Relaxed structures from a DFT study of the etch step (*Si)2(*SiI)SiI → the surface without it + SiI2(g) (SiI2 leaving, with its neighbour's I; once the site has reacted with 1 I2) on bare Si(100), with buckled dimers (p(2×2))

They can include metastable forms and reference structures, such as a clean host or a free molecule. Learned potentials proposed many of the starting structures, and made any amorphous part.

A slab (16 H, 2 I and 56 Si atoms), relaxed in r2SCAN+rVV10 with the first 32 atoms held:
74
Lattice="10.8715 0 0 0 10.8715 0 0 0 25" pbc="T T F"
H 0.814 0.797 6.007
H 6.227 0.815 6
H 1.92 1.904 6.007
H 7.338 1.927 6
H 3.515 3.532 6.007
H 8.969 3.509 6
H 4.622 4.638 6.007
H 10.08 4.62 6
H 6.25 6.233 6.007
H 0.791 6.251 6
H 7.356 7.339 6.007
H 1.903 7.362 6
H 3.533 8.945 6
H 8.951 8.968 6.007
H 4.644 10.056 6
H 10.057 10.074 6.007
Si 0 0 6.928
Si 5.436 0 6.928
Si 2.718 2.718 6.928
Si 8.154 2.718 6.928
Si 0 5.436 6.928
Si 5.436 5.436 6.928
Si 2.718 8.154 6.928
Si 8.154 8.154 6.928
Si 4.077 1.359 8.287
Si 9.513 1.359 8.287
Si 1.359 4.077 8.287
Si 6.795 4.077 8.287
Si 4.077 6.795 8.287
Si 9.513 6.795 8.287
Si 1.359 9.513 8.287
Si 6.795 9.513 8.287
Si 8.132 0.015 9.644
Si 5.46 2.686 9.645
Si 10.864 2.742 9.646
Si 8.167 5.422 9.643
Si 2.684 5.468 9.642
Si 0.028 8.128 9.649
Si 5.399 8.181 9.638
Si 2.748 10.848 9.645
Si 1.386 1.365 10.931
Si 4.084 4.095 10.896
Si 6.789 6.814 10.913
Si 9.51 9.508 10.921
Si 6.783 1.333 11.091
Si 9.518 4.082 11.064
Si 1.365 6.803 11.108
Si 4.062 9.499 11.091
Si 5.399 5.469 12.221
Si 0.043 10.838 12.234
Si 2.761 2.747 12.263
Si 8.156 8.153 12.26
Si 8.164 2.71 12.44
Si 10.825 5.461 12.485
Si 2.717 8.162 12.531
Si 5.45 10.816 12.504
Si 9.552 1.274 13.723
Si 1.399 4.053 13.727
Si 6.782 4.185 13.659
Si 3.945 1.279 13.776
Si 4.234 6.799 13.762
Si 9.432 6.901 13.759
Si 6.743 9.293 13.808
Si 1.256 9.575 13.783
Si 0.756 1.955 14.503
Si 4.833 3.274 14.487
Si 8.833 10.056 14.476
Si 3.216 4.983 14.872
Si 7.575 6.011 14.931
Si 10.45 8.552 15.118
Si 2.277 0.355 15.179
Si 5.834 7.678 15.295
I 8.444 5.019 17.05
I 2.809 5.309 17.278

A slab (16 H, 2 I and 56 Si atoms), relaxed in r2SCAN+rVV10 with the first 32 atoms held:
74
Lattice="10.8715 0 0 0 10.8715 0 0 0 25" pbc="T T F"
H 0.814 0.797 6.007
H 6.227 0.815 6
H 1.92 1.904 6.007
H 7.338 1.927 6
H 3.515 3.532 6.007
H 8.969 3.509 6
H 4.622 4.638 6.007
H 10.08 4.62 6
H 6.25 6.233 6.007
H 0.791 6.251 6
H 7.356 7.339 6.007
H 1.903 7.362 6
H 3.533 8.945 6
H 8.951 8.968 6.007
H 4.644 10.056 6
H 10.057 10.074 6.007
Si 0 0 6.928
Si 5.436 0 6.928
Si 2.718 2.718 6.928
Si 8.154 2.718 6.928
Si 0 5.436 6.928
Si 5.436 5.436 6.928
Si 2.718 8.154 6.928
Si 8.154 8.154 6.928
Si 4.077 1.359 8.287
Si 9.513 1.359 8.287
Si 1.359 4.077 8.287
Si 6.795 4.077 8.287
Si 4.077 6.795 8.287
Si 9.513 6.795 8.287
Si 1.359 9.513 8.287
Si 6.795 9.513 8.287
Si 8.145 0.006 9.647
Si 5.473 2.681 9.644
Si 10.849 2.755 9.643
Si 8.166 5.418 9.642
Si 2.692 5.464 9.642
Si 0.037 8.118 9.649
Si 5.398 8.179 9.641
Si 2.733 10.86 9.644
Si 1.349 1.366 10.924
Si 4.073 4.066 10.891
Si 6.78 6.796 10.918
Si 9.532 9.498 10.924
Si 6.812 1.343 11.089
Si 9.513 4.099 11.076
Si 1.369 6.791 11.111
Si 4.057 9.514 11.077
Si 2.696 2.771 12.241
Si 5.369 5.457 12.235
Si 10.868 0 12.254
Si 8.142 8.154 12.251
Si 8.212 2.684 12.467
Si 10.867 5.429 12.505
Si 2.703 8.189 12.513
Si 5.449 10.84 12.47
Si 3.955 1.339 13.692
Si 6.796 4.133 13.695
Si 9.709 1.397 13.796
Si 1.335 3.927 13.77
Si 4.188 6.814 13.757
Si 9.529 6.944 13.772
Si 6.793 9.372 13.773
Si 1.24 9.596 13.76
Si 4.771 3.352 14.443
Si 7.428 6.239 14.488
Si 8.853 10.218 14.477
Si 3.123 5.021 14.849
Si 2.097 0.589 14.944
Si 10.427 8.647 15.136
Si 5.823 7.746 15.221
Si 0.43 2.335 15.307
I 3.064 10.632 17.085
I 2.833 5.346 17.274

A slab (16 H, 2 I and 56 Si atoms), relaxed in r2SCAN+rVV10 with the first 32 atoms held:
74
Lattice="10.8715 0 0 0 10.8715 0 0 0 25" pbc="T T F"
H 0.814 0.797 6.007
H 6.227 0.815 6
H 1.92 1.904 6.007
H 7.338 1.927 6
H 3.515 3.532 6.007
H 8.969 3.509 6
H 4.622 4.638 6.007
H 10.08 4.62 6
H 6.25 6.233 6.007
H 0.791 6.251 6
H 7.356 7.339 6.007
H 1.903 7.362 6
H 3.533 8.945 6
H 8.951 8.968 6.007
H 4.644 10.056 6
H 10.057 10.074 6.007
Si 0 0 6.928
Si 5.436 0 6.928
Si 2.718 2.718 6.928
Si 8.154 2.718 6.928
Si 0 5.436 6.928
Si 5.436 5.436 6.928
Si 2.718 8.154 6.928
Si 8.154 8.154 6.928
Si 4.077 1.359 8.287
Si 9.513 1.359 8.287
Si 1.359 4.077 8.287
Si 6.795 4.077 8.287
Si 4.077 6.795 8.287
Si 9.513 6.795 8.287
Si 1.359 9.513 8.287
Si 6.795 9.513 8.287
Si 8.143 0.012 9.645
Si 5.477 2.68 9.644
Si 10.827 2.763 9.644
Si 2.706 5.446 9.645
Si 8.174 5.415 9.64
Si 0.037 8.112 9.644
Si 5.392 8.197 9.639
Si 2.724 10.866 9.648
Si 1.334 1.384 10.912
Si 4.095 4.061 10.912
Si 6.781 6.808 10.88
Si 9.528 9.494 10.913
Si 6.819 1.349 11.093
Si 9.498 4.091 11.108
Si 1.369 6.77 11.093
Si 4.057 9.532 11.094
Si -0.001 0 12.244
Si 2.72 2.718 12.245
Si 5.472 5.421 12.211
Si 8.168 8.118 12.211
Si 5.429 0.016 12.49
Si 8.154 2.714 12.518
Si 0.004 5.435 12.518
Si 2.702 8.161 12.489
Si 6.666 4.109 13.748
Si 4.171 6.738 13.697
Si 9.48 6.924 13.749
Si 6.851 9.419 13.698
Si 9.667 1.366 13.784
Si 4.083 1.507 13.776
Si 1.352 3.922 13.785
Si 1.211 9.508 13.774
Si 2.026 0.692 14.508
Si 3.435 4.673 14.5
Si 8.914 10.158 14.502
Si 7.697 5.892 14.899
Si 5.985 7.604 14.923
Si 0.454 2.264 15.234
Si 5.039 3.15 15.208
Si 10.437 8.554 15.205
I 8.341 5.247 17.188
I 5.265 8.323 17.17

A molecule (2 I and 1 Si atoms), relaxed in r2SCAN+rVV10:
3
pbc="F F F"
Si -0.012 0.02 -1.029
I 1.339 1.407 0.527
I -1.327 -1.428 0.502
